Relaxed structures from a DFT study of an O vacancy near the interface of SiO2 on Si(001) (model 3)

They can include metastable forms and reference structures, such as a clean host or a free molecule. Learned potentials proposed many of the starting structures, and made any amorphous part.

A periodic cell (H6O68Si133, charge -1, net moment 1 μB), relaxed in r2SCAN:
207
Lattice="10.8886 0 0 0 10.8886 0 0.5359 0.1607 30.0152" pbc="T T T"
O 2.823 8.183 0.144
O 8.331 2.693 0.24
Si 4.414 4.095 0.631
Si 1.671 7.089 0.602
Si 3.943 9.306 0.62
Si 1.292 1.283 0.718
Si 9.15 9.087 0.741
Si 7.26 1.551 0.77
Si 9.442 3.766 0.831
Si 7.46 7.368 0.763
Si 2.833 5.401 1.845
Si 5.586 8.202 1.939
Si 2.839 0.025 1.963
Si 8.33 5.509 1.964
Si 0.102 8.194 1.964
Si 5.685 2.757 2.054
Si 8.311 10.834 2.094
Si 0.054 2.615 2.178
Si 4.235 1.374 3.327
Si 1.501 4.081 3.322
Si 4.232 6.755 3.261
Si 1.465 9.557 3.343
Si 6.992 4.153 3.397
Si 9.723 6.779 3.373
Si 6.85 9.557 3.407
Si 9.641 1.258 3.517
Si 2.861 8.145 4.635
Si 2.866 2.729 4.693
Si 0.171 5.425 4.736
Si 5.567 5.459 4.722
Si 8.287 8.156 4.688
Si 5.54 0.031 4.765
Si 8.301 2.728 4.759
Si 0.154 10.837 4.815
Si 1.512 1.366 6.093
Si 6.922 1.384 6.111
Si 4.218 4.085 6.077
Si 9.689 4.067 6.1
Si 1.526 6.806 6.064
Si 6.939 6.813 6.082
Si 4.182 9.509 6.065
Si 9.637 9.485 6.107
Si 2.867 5.448 7.446
Si 8.305 5.432 7.432
Si 0.136 8.135 7.433
Si 5.568 8.176 7.437
Si 2.846 10.874 7.446
Si 8.292 10.887 7.45
Si 0.147 2.707 7.466
Si 5.569 2.739 7.459
Si 9.659 1.348 8.826
Si 4.206 1.364 8.792
Si 1.513 4.073 8.809
Si 6.949 4.084 8.818
Si 4.224 6.811 8.819
Si 9.674 6.777 8.797
Si 1.474 9.511 8.801
Si 6.916 9.542 8.811
Si 8.294 8.147 10.123
Si 2.874 2.718 10.177
Si 8.295 2.712 10.192
Si 5.593 5.447 10.173
Si 11.033 5.417 10.159
Si 2.847 8.177 10.172
Si 5.551 10.922 10.164
Si 11.02 10.865 10.179
Si 1.515 1.343 11.524
Si 4.246 4.083 11.546
Si 9.681 4.07 11.537
Si 1.512 6.765 11.518
Si 6.954 6.81 11.524
Si 9.625 9.494 11.501
Si 4.193 9.575 11.53
Si 6.89 1.378 11.558
Si 10.964 8.078 12.824
Si 5.596 8.227 12.822
Si 8.206 10.816 12.837
Si 11.06 2.701 12.867
Si 2.902 5.436 12.906
Si 8.329 5.452 12.886
Si 5.575 2.768 12.987
Si 2.85 10.914 12.958
Si 9.594 1.308 14.077
Si 1.421 9.427 14.142
Si 4.288 6.89 14.198
Si 1.54 4.058 14.251
Si 6.987 4.165 14.333
Si 9.674 6.766 14.308
Si 6.935 9.455 14.305
Si 4.217 1.405 14.384
Si 10.883 10.76 15.407
Si 8.389 2.688 15.543
Si 2.829 8.174 15.521
Si 11.096 5.451 15.644
Si 5.786 5.77 15.64
Si 3.058 2.988 15.74
Si 5.613 10.885 15.655
Si 8.415 8.133 15.751
O 1.087 0.898 16.084
Si 10.129 3.658 16.793
Si 7.263 1.16 16.933
Si 4.238 4.64 16.856
Si 1.833 6.568 16.916
Si 4.021 9.638 16.877
Si 9.423 9.804 16.97
Si 0.849 2.017 17.232
O 2.363 2.618 17.242
Si 6.929 7.115 17.263
O 3.07 5.634 17.457
O 8.365 10.962 17.482
H 3.115 10.571 17.604
Si 10.278 7.371 17.866
O 5.006 3.996 18.139
O 6.707 1.969 18.242
H 9.707 3.988 18.168
O 1.025 7.184 18.2
O 9.996 8.994 18.292
Si 5.391 8.53 18.366
O 0.366 1.211 18.558
Si 6.287 3.386 18.892
O 7.542 4.41 18.926
O 9.529 6.394 18.996
Si 7.966 5.982 19.138
O 6.006 9.813 19.222
O 4.783 7.523 19.534
Si 10.95 1.306 20.137
O 5.806 3.131 20.403
O 9.36 1.183 20.484
O 0.621 2.732 20.622
O 7.685 6.279 20.73
Si 5.704 10.387 20.707
O 4.707 0.768 20.77
O 0.808 10.958 20.888
O 3.223 2.904 21.041
Si 4.589 7.676 21.136
Si 4.702 2.316 21.241
O 7.107 10.844 21.342
O 1.647 5.014 21.368
Si 11.107 9.523 21.411
Si 1.76 3.393 21.543
O 3.056 7.317 21.509
Si 8.666 0.211 21.59
O 4.987 9.195 21.551
O 9.482 9.698 21.596
O 5.502 6.662 21.997
Si 6.996 6.081 22.173
Si 2.353 6.109 22.315
O 6.973 4.525 22.65
O 5.191 2.492 22.782
O 0.847 9.268 22.903
O 8.787 0.908 23.045
O 1.435 2.904 23.049
O 3.475 5.266 23.127
O 1.339 6.723 23.408
O 7.701 6.932 23.367
Si 6.198 3.463 23.6
H 1.925 3.272 23.79
Si 0.668 8.077 23.976
O 10.011 7.753 24.222
O 7.219 2.52 24.427
Si 8.113 1.17 24.478
O 5.334 4.322 24.674
Si 3.927 5.104 24.656
Si 8.59 7.197 24.687
O 7.206 10.768 24.91
O 2.744 4.197 25.309
O 4.06 6.548 25.356
O 1.323 8.521 25.374
O 9.328 1.41 25.522
O 8.757 5.795 25.504
O 7.962 8.329 25.677
O 5.449 8.81 25.729
H 2.806 10.535 25.811
Si 6.9 9.53 25.917
O 0.771 2.662 26.159
Si 4.56 7.643 26.439
Si 2.144 9.395 26.455
Si 10.165 2.212 26.638
Si 2.046 3.544 26.61
O 9.372 3.591 26.979
Si 8.991 5.172 26.98
O 3.271 8.387 27.083
O 3.14 2.595 27.323
O 5.31 4.136 27.42
O 6.947 10.163 27.417
O 5.422 6.82 27.549
O 1.646 4.752 27.597
O 1.131 9.962 27.586
O 5.394 1.429 27.734
O 10.204 6.011 27.686
O 7.623 5.347 27.818
O 10.358 1.173 27.875
Si 4.587 2.801 28.009
Si 6.043 5.426 28.102
Si 6.169 0.21 28.486
Si 0.593 5.509 28.556
Si 11.03 10.758 28.585
O 9.922 9.724 29.176
O 1.391 6.71 29.284
H 7.711 7.294 29.344
O 5.109 10.172 29.291
O 7.228 0.906 29.481
O 4.424 3.095 29.595
O 10.917 4.434 29.613
H 2.348 2.369 29.723
O 5.79 5.331 29.708
O 0.937 0.337 29.908

A periodic cell (H6O68Si133, charge +2), relaxed in r2SCAN:
207
Lattice="10.8886 0 0 0 10.8886 0 0.5359 0.1607 30.0152" pbc="T T T"
O 2.819 8.201 0.139
O 8.332 2.705 0.236
Si 4.421 4.106 0.625
Si 1.671 7.104 0.593
Si 3.942 9.32 0.611
Si 1.288 1.312 0.728
Si 9.139 9.096 0.74
Si 7.263 1.562 0.764
Si 9.439 3.783 0.822
Si 7.45 7.378 0.759
Si 2.834 5.417 1.837
Si 5.579 8.216 1.937
Si 2.837 0.04 1.956
Si 5.684 2.765 2.05
Si 8.323 5.522 1.96
Si 0.095 8.205 1.956
Si 8.307 10.846 2.093
Si 0.051 2.646 2.182
Si 4.228 1.389 3.32
Si 1.495 4.109 3.323
Si 4.224 6.771 3.256
Si 1.458 9.571 3.33
Si 6.985 4.166 3.391
Si 9.714 6.794 3.367
Si 6.84 9.573 3.402
Si 9.634 1.277 3.509
Si 2.848 8.158 4.629
Si 2.855 2.743 4.683
Si 0.159 5.447 4.74
Si 5.556 5.472 4.713
Si 8.274 8.17 4.679
Si 5.527 0.046 4.762
Si 8.29 2.741 4.755
Si 0.145 10.85 4.803
Si 1.499 1.379 6.079
Si 6.909 1.397 6.107
Si 4.205 4.099 6.065
Si 9.674 4.08 6.096
Si 1.514 6.83 6.069
Si 6.925 6.826 6.072
Si 4.167 9.522 6.057
Si 9.623 9.5 6.094
Si 8.283 5.445 7.426
Si 2.854 5.457 7.438
Si 5.55 8.184 7.427
Si 11.003 8.162 7.436
Si 2.828 10.89 7.437
Si 8.279 10.896 7.442
Si 0.133 2.713 7.456
Si 5.549 2.753 7.452
Si 4.188 1.374 8.781
Si 9.64 1.36 8.818
Si 1.499 4.076 8.796
Si 6.919 4.1 8.812
Si 4.205 6.822 8.811
Si 9.657 6.787 8.783
Si 1.45 9.548 8.803
Si 6.902 9.545 8.795
Si 11.014 5.418 10.137
Si 8.273 8.147 10.111
Si 2.811 8.184 10.15
Si 5.534 10.925 10.143
Si 2.855 2.727 10.178
Si 8.269 2.725 10.169
Si 5.562 5.459 10.184
Si 10.997 10.903 10.205
Si 6.866 1.392 11.527
Si 9.657 4.081 11.511
Si 1.483 6.764 11.496
Si 6.945 6.812 11.527
Si 9.602 9.491 11.487
Si 4.157 9.58 11.486
Si 1.509 1.382 11.565
Si 4.217 4.078 11.557
Si 10.944 8.067 12.81
Si 5.534 8.218 12.779
Si 8.197 10.843 12.798
Si 11.012 2.763 12.909
Si 8.3 5.409 12.892
Si 2.866 5.461 12.919
Si 2.842 10.901 12.949
Si 5.556 2.759 12.98
Si 9.587 1.299 14.072
Si 1.424 9.391 14.113
Si 4.294 6.869 14.205
Si 6.797 9.556 14.2
Si 1.516 4.117 14.307
Si 6.984 4.112 14.345
Si 9.598 6.79 14.28
Si 4.186 1.405 14.363
Si 10.881 10.713 15.34
Si 2.843 8.164 15.518
Si 8.135 8.171 15.516
Si 8.366 2.615 15.572
Si 5.797 5.724 15.631
Si 3.021 2.966 15.739
Si 5.563 10.915 15.703
Si 10.934 5.563 15.876
O 1.064 0.77 16.151
Si 9.374 9.638 16.745
Si 10.1 3.554 16.842
Si 4.3 4.531 16.826
Si 4 9.62 16.904
Si 7.312 1.048 16.994
Si 1.997 6.548 16.991
Si 0.857 1.931 17.247
O 2.355 2.557 17.235
Si 6.913 7.097 17.247
O 3.155 5.534 17.483
O 8.401 10.776 17.458
H 3.086 10.509 17.674
Si 10.522 7.054 17.938
O 10.037 8.61 17.884
O 5.068 3.775 18.04
H 9.703 3.788 18.246
O 6.855 1.842 18.354
O 1.212 7.069 18.359
Si 5.38 8.509 18.374
O 0.438 1.146 18.624
Si 6.335 3.281 18.89
O 7.539 4.368 18.875
O 9.587 6.194 18.934
Si 7.971 5.921 19.104
O 5.985 9.807 19.212
O 4.756 7.515 19.536
Si 10.972 1.408 20.154
O 5.825 3.126 20.4
O 9.4 1.183 20.495
O 0.625 2.829 20.608
O 7.735 6.26 20.686
Si 5.694 10.379 20.701
O 4.734 0.779 20.803
O 0.896 0.225 21.049
O 3.236 2.907 21.036
Si 4.601 7.671 21.146
Si 4.722 2.335 21.267
O 7.141 10.785 21.299
O 1.68 5.05 21.382
Si 8.621 0.316 21.626
Si 1.795 3.436 21.556
O 3.066 7.346 21.551
O 4.995 9.193 21.553
O 9.569 9.823 21.789
O 5.541 6.648 21.953
Si 11.12 10.022 21.954
Si 7.037 6.075 22.149
Si 2.402 6.113 22.355
O 7.009 4.526 22.636
O 5.21 2.531 22.798
O 8.747 1.031 23.045
O 1.439 2.887 23.03
O 1.034 9.218 23.003
O 3.521 5.266 23.138
O 7.751 6.953 23.309
O 1.368 6.695 23.453
Si 6.215 3.507 23.627
H 1.898 3.224 23.81
Si 0.703 7.988 24.109
O 10.018 7.811 24.153
Si 8.095 1.22 24.531
O 7.212 2.567 24.479
O 5.372 4.391 24.684
Si 3.939 5.123 24.691
Si 8.599 7.22 24.663
O 7.211 10.789 24.884
O 2.759 4.188 25.298
O 4.025 6.58 25.366
O 9.355 1.415 25.513
O 8.799 5.829 25.472
O 1.296 8.461 25.495
O 7.98 8.367 25.625
O 5.462 8.812 25.708
H 2.757 10.505 25.768
Si 6.901 9.55 25.909
O 0.788 2.662 26.139
Si 4.576 7.66 26.452
Si 2.155 9.402 26.525
Si 10.185 2.23 26.643
Si 2.058 3.545 26.614
O 9.386 3.612 26.939
Si 9.009 5.194 26.96
O 3.309 8.421 27.118
O 3.15 2.595 27.318
O 5.312 4.144 27.41
O 6.956 10.183 27.398
O 5.442 6.825 27.536
O 1.649 4.76 27.582
O 1.155 9.999 27.633
O 5.405 1.438 27.725
O 10.222 6.032 27.658
O 7.633 5.362 27.776
O 10.363 1.194 27.876
Si 4.596 2.807 28.01
Si 6.057 5.428 28.094
Si 6.176 0.221 28.484
Si 0.599 5.524 28.547
Si 11.02 10.787 28.617
O 9.912 9.741 29.175
O 1.402 6.724 29.269
H 7.7 7.303 29.34
O 5.119 10.175 29.279
O 7.238 0.914 29.474
O 4.428 3.104 29.592
O 10.905 4.453 29.596
H 2.34 2.382 29.715
O 5.811 5.33 29.698
O 0.9 0.371 29.948

A periodic cell (H6O68Si133), relaxed in r2SCAN:
207
Lattice="10.8886 0 0 0 10.8886 0 0.5359 0.1607 30.0152" pbc="T T T"
O 2.824 8.182 0.146
O 8.329 2.695 0.239
Si 4.416 4.096 0.627
Si 1.671 7.089 0.599
Si 3.943 9.306 0.618
Si 1.296 1.278 0.713
Si 9.152 9.09 0.741
Si 7.259 1.55 0.765
Si 9.444 3.764 0.826
Si 7.463 7.368 0.762
Si 2.833 5.401 1.843
Si 5.588 8.201 1.937
Si 2.841 0.025 1.964
Si 8.335 5.509 1.963
Si 0.103 8.196 1.964
Si 5.687 2.759 2.052
Si 8.31 10.835 2.093
Si 0.053 2.609 2.174
Si 4.237 1.377 3.326
Si 1.498 4.079 3.318
Si 4.231 6.755 3.259
Si 1.466 9.559 3.342
Si 6.993 4.155 3.395
Si 9.724 6.781 3.374
Si 6.849 9.558 3.407
Si 9.638 1.258 3.518
Si 2.862 8.145 4.635
Si 2.865 2.731 4.69
Si 0.172 5.426 4.736
Si 5.568 5.461 4.719
Si 8.288 8.159 4.688
Si 5.54 0.033 4.765
Si 8.3 2.73 4.76
Si 0.154 10.838 4.814
Si 1.511 1.369 6.09
Si 6.922 1.386 6.112
Si 4.217 4.088 6.075
Si 9.688 4.069 6.1
Si 1.528 6.809 6.067
Si 6.937 6.816 6.081
Si 4.181 9.511 6.064
Si 9.637 9.488 6.108
Si 2.87 5.45 7.448
Si 8.303 5.435 7.431
Si 0.136 8.14 7.437
Si 5.566 8.178 7.437
Si 2.844 10.878 7.443
Si 0.147 2.709 7.466
Si 5.567 2.742 7.458
Si 8.293 10.891 7.452
Si 4.203 1.367 8.79
Si 9.658 1.354 8.83
Si 1.513 4.074 8.809
Si 6.944 4.089 8.816
Si 4.225 6.814 8.824
Si 9.673 6.779 8.795
Si 1.473 9.521 8.804
Si 6.916 9.542 8.81
Si 8.292 8.146 10.123
Si 2.874 2.721 10.179
Si 8.292 2.724 10.191
Si 5.593 5.449 10.183
Si 11.031 5.418 10.156
Si 2.84 8.178 10.172
Si 5.55 10.924 10.157
Si 11.02 10.875 10.187
Si 1.516 1.354 11.536
Si 6.881 1.39 11.547
Si 9.679 4.081 11.541
Si 1.503 6.766 11.519
Si 6.965 6.808 11.536
Si 9.624 9.492 11.498
Si 4.188 9.58 11.521
Si 4.24 4.084 11.551
Si 10.962 8.081 12.83
Si 5.575 8.215 12.812
Si 8.212 10.835 12.817
Si 11.052 2.716 12.877
Si 2.894 5.443 12.91
Si 8.33 5.443 12.918
Si 5.569 2.768 12.989
Si 2.854 10.915 12.957
Si 9.593 1.31 14.076
Si 1.433 9.419 14.137
Si 4.287 6.88 14.208
Si 1.531 4.076 14.265
Si 6.984 4.146 14.347
Si 9.661 6.794 14.332
Si 6.872 9.519 14.256
Si 4.205 1.41 14.385
Si 10.89 10.751 15.381
Si 2.837 8.173 15.53
Si 8.383 2.666 15.556
Si 5.784 5.75 15.646
Si 8.265 8.19 15.638
Si 3.038 2.978 15.746
Si 11.078 5.461 15.69
Si 5.587 10.903 15.686
O 1.077 0.873 16.1
Si 10.119 3.634 16.806
Si 4.25 4.599 16.853
Si 1.879 6.556 16.933
Si 4.011 9.633 16.905
Si 9.41 9.755 16.887
Si 7.279 1.126 16.957
Si 0.839 1.997 17.243
O 2.351 2.602 17.247
Si 6.914 7.121 17.258
O 3.087 5.598 17.466
O 8.369 10.889 17.469
H 3.093 10.556 17.629
Si 10.421 7.323 18.041
O 5.021 3.921 18.11
H 9.705 3.949 18.186
O 10.028 8.904 18.196
O 6.76 1.931 18.28
O 1.133 7.171 18.288
Si 5.389 8.534 18.395
O 11.217 1.201 18.558
Si 6.3 3.352 18.898
O 7.535 4.407 18.895
O 9.555 6.328 18.981
Si 7.951 5.967 19.13
O 6.008 9.82 19.233
O 4.796 7.517 19.551
Si 10.932 1.321 20.145
O 5.813 3.13 20.405
O 9.343 1.214 20.494
O 0.63 2.745 20.598
O 7.699 6.276 20.711
Si 5.693 10.405 20.719
O 4.687 0.778 20.758
O 0.78 10.961 20.879
O 3.227 2.923 21.031
Si 4.698 2.323 21.247
Si 4.599 7.68 21.159
Si 11.054 9.499 21.317
O 7.085 10.892 21.348
O 1.647 5.023 21.362
Si 1.762 3.402 21.537
O 3.071 7.311 21.522
Si 8.65 0.233 21.598
O 4.985 9.205 21.556
O 9.436 9.703 21.559
O 5.533 6.676 22.005
Si 7.021 6.081 22.176
Si 2.364 6.1 22.327
O 6.984 4.523 22.636
O 5.196 2.496 22.78
O 0.83 9.189 22.777
O 1.429 2.899 23.034
O 8.797 0.902 23.057
O 3.491 5.248 23.119
O 7.757 6.929 23.344
O 1.353 6.702 23.427
Si 6.209 3.465 23.599
H 1.913 3.253 23.787
Si 0.684 8.08 23.941
O 10.038 7.766 24.255
O 7.229 2.521 24.42
Si 8.115 1.167 24.489
O 5.35 4.328 24.67
Si 3.934 5.095 24.655
Si 8.611 7.201 24.691
O 7.199 10.77 24.909
O 2.754 4.182 25.303
O 4.058 6.544 25.345
O 1.38 8.623 25.279
O 9.327 1.406 25.534
O 8.764 5.797 25.503
O 7.955 8.329 25.663
O 5.442 8.808 25.724
Si 6.892 9.528 25.914
H 2.856 10.592 25.877
O 0.769 2.664 26.154
Si 4.55 7.641 26.431
Si 2.161 9.429 26.439
Si 10.166 2.215 26.643
Si 2.046 3.543 26.607
O 9.371 3.594 26.982
Si 8.989 5.175 26.981
O 3.254 8.381 27.064
O 3.134 2.595 27.332
O 5.303 4.137 27.417
O 6.943 10.159 27.416
O 5.409 6.82 27.545
O 1.643 4.759 27.583
O 1.108 9.949 27.558
O 5.393 1.428 27.731
O 10.198 6.014 27.693
O 7.616 5.352 27.811
O 10.364 1.181 27.884
Si 4.584 2.799 28.008
Si 6.036 5.428 28.097
Si 6.167 0.209 28.482
Si 0.592 5.509 28.552
Si 11.035 10.756 28.576
O 9.926 9.731 29.18
O 1.392 6.708 29.285
H 7.712 7.291 29.344
O 5.107 10.173 29.291
O 7.226 0.904 29.48
O 4.431 3.09 29.597
O 10.924 4.43 29.611
H 2.353 2.382 29.735
O 5.787 5.333 29.704
O 0.967 0.325 29.889

A periodic cell (H6O68Si133), relaxed in r2SCAN:
207
Lattice="10.8886 0 0 0 10.8886 0 0.5359 0.1607 30.0152" pbc="T T T"
O 2.803 8.195 0.127
O 8.301 2.717 0.223
Si 4.405 4.107 0.633
Si 1.65 7.104 0.591
Si 3.923 9.317 0.607
Si 1.3 1.276 0.675
Si 9.159 9.115 0.729
Si 7.24 1.571 0.762
Si 9.43 3.772 0.813
Si 7.462 7.392 0.751
Si 2.811 5.412 1.834
Si 5.576 8.217 1.923
Si 2.831 0.041 1.959
Si 8.33 5.53 1.953
Si 0.097 8.218 1.966
Si 10.918 2.591 2.146
Si 5.68 2.782 2.061
Si 8.298 10.855 2.082
Si 4.213 6.774 3.248
Si 4.222 1.399 3.325
Si 1.472 4.081 3.297
Si 1.455 9.585 3.344
Si 6.986 4.184 3.395
Si 9.711 6.805 3.371
Si 6.834 9.577 3.394
Si 9.616 1.277 3.517
Si 2.85 8.17 4.631
Si 2.847 2.755 4.685
Si 0.159 5.441 4.725
Si 5.553 5.49 4.715
Si 8.273 8.185 4.684
Si 5.53 0.057 4.759
Si 8.288 2.759 4.76
Si 0.139 10.865 4.813
Si 1.493 1.399 6.09
Si 6.906 1.416 6.109
Si 4.199 4.119 6.07
Si 9.674 4.099 6.1
Si 1.512 6.833 6.06
Si 6.92 6.847 6.079
Si 4.168 9.54 6.061
Si 9.621 9.518 6.108
Si 2.856 5.484 7.447
Si 8.289 5.47 7.429
Si 5.553 8.212 7.439
Si 11.01 8.17 7.435
Si 2.831 10.912 7.44
Si 0.133 2.744 7.469
Si 5.552 2.776 7.454
Si 8.279 10.926 7.452
Si 4.186 1.406 8.787
Si 9.64 1.393 8.834
Si 1.495 4.115 8.811
Si 6.93 4.128 8.815
Si 9.654 6.818 8.798
Si 4.209 6.852 8.827
Si 1.459 9.557 8.803
Si 6.9 9.582 8.811
Si 8.275 8.19 10.127
Si 5.534 0.078 10.157
Si 2.86 2.765 10.177
Si 8.277 2.769 10.197
Si 5.583 5.491 10.184
Si 11.015 5.463 10.161
Si 2.827 8.221 10.179
Si 11.006 10.916 10.187
Si 1.501 1.403 11.534
Si 6.859 1.437 11.549
Si 1.486 6.813 11.526
Si 6.944 6.858 11.546
Si 9.611 9.535 11.501
Si 4.171 9.631 11.529
Si 4.227 4.13 11.551
Si 9.661 4.134 11.552
Si 10.95 8.132 12.843
Si 5.553 8.267 12.828
Si 8.199 10.888 12.813
Si 11.05 2.774 12.878
Si 2.892 5.5 12.912
Si 8.309 5.501 12.932
Si 2.837 0.082 12.962
Si 5.546 2.813 12.995
Si 9.582 1.373 14.062
Si 1.419 9.481 14.145
Si 4.252 6.947 14.235
Si 1.542 4.129 14.271
Si 6.947 4.206 14.347
Si 9.651 6.843 14.348
Si 6.862 9.577 14.259
Si 4.179 1.465 14.403
Si 10.867 10.816 15.374
Si 8.366 2.733 15.53
Si 2.788 8.232 15.572
Si 8.239 8.247 15.639
Si 11.089 5.475 15.653
Si 5.745 5.801 15.663
Si 5.564 10.955 15.69
Si 3.025 3.033 15.793
O 1.045 0.942 16.102
Si 10.088 3.705 16.797
Si 7.255 1.21 16.919
Si 4.195 4.694 16.901
Si 4.012 9.673 16.927
Si 9.383 9.821 16.88
Si 1.767 6.65 16.998
Si 0.792 2.058 17.252
O 2.309 2.654 17.28
Si 6.926 7.152 17.258
O 8.331 10.964 17.431
O 2.996 5.673 17.479
H 3.115 10.6 17.677
O 6.746 2.061 18.216
O 5.014 4.083 18.169
H 9.68 4.072 18.166
O 10.001 9.055 18.188
O 1.1 7.298 18.352
Si 5.378 8.521 18.399
O 11.14 1.262 18.55
Si 6.309 3.461 18.897
O 7.558 4.507 18.947
O 9.575 6.539 19.041
Si 10.617 7.818 19.065
Si 8.001 6.076 19.154
O 6.027 9.76 19.285
O 4.739 7.486 19.521
Si 10.877 1.118 20.134
O 5.828 3.134 20.387
O 9.289 1.046 20.51
O 0.633 10.584 20.595
O 4.689 0.76 20.721
O 7.695 6.374 20.735
O 0.646 2.419 20.806
Si 5.631 10.342 20.751
O 3.239 2.881 20.994
Si 10.835 9.161 21.04
Si 4.511 7.615 21.127
Si 4.719 2.303 21.209
O 9.273 9.48 21.427
O 1.552 4.82 21.508
O 3.008 7.113 21.465
O 4.809 9.167 21.525
O 7 10.792 21.47
Si 1.783 3.198 21.635
Si 8.592 10.944 21.604
O 5.498 6.685 21.997
Si 6.995 6.117 22.176
Si 2.363 5.929 22.368
O 0.7 8.743 22.406
O 6.977 4.548 22.6
O 5.22 2.469 22.741
O 8.877 0.653 23.076
O 1.63 2.657 23.146
O 3.553 5.114 23.104
O 7.712 6.952 23.367
Si 6.255 3.431 23.539
O 1.437 6.561 23.535
Si 0.676 7.963 23.818
H 2.08 3.107 23.868
O 7.337 2.476 24.257
O 10.059 7.66 24.265
Si 8.167 1.1 24.451
Si 4.005 5.019 24.647
O 5.412 4.23 24.674
Si 8.598 7.185 24.701
O 7.19 10.776 24.941
O 1.391 8.803 24.989
O 2.811 4.158 25.335
O 4.16 6.496 25.265
O 9.361 1.4 25.498
O 8.709 5.774 25.505
O 7.983 8.342 25.668
O 5.45 8.801 25.727
Si 6.898 9.523 25.932
H 2.883 10.628 25.86
O 0.759 2.706 26.158
Si 2.126 9.448 26.285
Si 4.532 7.619 26.371
Si 10.162 2.22 26.628
Si 2.047 3.559 26.627
O 3.162 8.322 26.884
O 9.328 3.576 26.976
Si 8.949 5.159 26.984
O 3.099 2.593 27.382
O 5.257 4.149 27.418
O 1.034 9.909 27.402
O 6.936 10.15 27.434
O 5.347 6.828 27.544
O 1.641 4.797 27.575
O 5.385 1.436 27.713
O 10.166 6 27.681
O 7.575 5.354 27.81
O 10.365 1.178 27.859
Si 4.57 2.799 28.018
Si 5.993 5.442 28.095
Si 6.148 0.217 28.479
Si 0.57 5.521 28.544
Si 11.063 10.74 28.5
O 9.966 9.745 29.171
O 1.348 6.729 29.286
H 7.71 7.31 29.333
O 5.073 10.189 29.277
O 7.196 0.916 29.485
O 4.456 3.078 29.611
O 10.913 4.429 29.595
O 1.094 0.311 29.748
O 5.756 5.354 29.703
H 2.36 2.452 29.776
